Relaxed structures: F-43m CdS(110) on P4mm BaTiO3(110)

1 cell of CdS(110) on 1 of BaTiO3(110), with [1-10] along [001]; the film is strained by −2.6% and −4.1% in the plane and +3.9% along its normal. The learned potential PET-MAD placed the film on the substrate, for up to three pairs of terminations. DFT then relaxed up to 6 Å on each side of the interface, with the rest of the substrate held and the rest of the film rigid, and the same atoms of each slab alone.

The interface (7 Ba, 11 Cd, 21 O, 11 S and 7 Ti atoms), relaxed in r2SCAN+rVV10:
57
Lattice="4.0379 0 0 0 5.6231 0 0 0 56" pbc="T T F"
O 1.973 1.396 6.926
Ba 4.036 5.618 7.947
O 3.964 2.929 8.108
Ti 2.059 2.592 8.19
O 1.956 4.353 9.432
O 1.985 1.456 9.596
Ba 0.016 2.79 10.946
Ti 2.103 5.542 10.902
O 3.947 5.612 10.9
O 1.974 1.406 12.328
O 1.974 4.217 12.328
Ba 0.013 0 13.734
Ti 2.087 2.812 13.734
O 3.953 2.812 13.734
O 1.974 1.406 15.139
O 1.974 4.217 15.139
Ti 2.087 0 16.545
O 3.953 0 16.545
Ba 0.013 2.812 16.545
O 1.974 1.406 17.951
O 1.974 4.217 17.951
Ba 0.013 0 19.357
Ti 2.087 2.812 19.357
O 3.953 2.812 19.357
O 1.969 1.444 20.744
O 1.977 4.243 20.79
Ba 0.012 2.817 22.149
O 3.945 0.026 22.188
Ti 2.1 5.582 22.182
O 1.986 1.489 23.511
O 1.952 4.358 23.642
Ti 2.061 2.686 24.902
O 3.969 2.892 24.962
Ba 0 0.003 25.117
O 1.88 1.524 26.228
S 2.158 4.286 27.327
Cd 0.153 2.721 27.515
Cd 2.062 5.511 29.501
S 0.047 1.362 29.59
Cd 0.053 2.72 31.709
S 2.072 4.207 31.676
S 0.05 1.38 33.835
Cd 2.07 5.507 33.836
Cd 0.051 2.696 35.99
S 2.069 4.191 35.988
S 0.05 1.38 38.141
Cd 2.07 5.507 38.143
Cd 0.051 2.696 40.296
S 2.069 4.191 40.294
S 0.05 1.38 42.448
Cd 2.07 5.507 42.449
Cd 0.051 2.74 44.546
S 2.07 4.236 44.63
S 0.051 1.376 46.67
Cd 2.07 5.505 46.862
Cd 0.052 3.126 48.403
S 2.071 4.33 49.074

The strained slab of F-43m CdS(110) alone (11 Cd and 11 S atoms), relaxed in r2SCAN+rVV10:
22
Lattice="4.0379 0 0 0 5.6231 0 0 0 35.84" pbc="T T F"
S 2.069 4.333 6.988
Cd 0.051 3.13 7.661
Cd 2.068 5.51 9.197
S 0.051 1.381 9.394
S 2.07 4.238 11.425
Cd 0.051 2.742 11.517
S 0.047 1.376 13.612
Cd 2.066 5.503 13.614
Cd 0.047 2.692 15.767
S 2.066 4.188 15.766
S 0.047 1.376 17.919
Cd 2.066 5.503 17.92
Cd 0.047 2.692 20.073
S 2.066 4.188 20.072
S 0.047 1.376 22.225
Cd 2.066 5.503 22.226
Cd 0.048 2.736 24.323
S 2.066 4.232 24.407
S 0.047 1.372 26.447
Cd 2.067 5.502 26.64
Cd 0.048 3.122 28.18
S 2.068 4.326 28.852
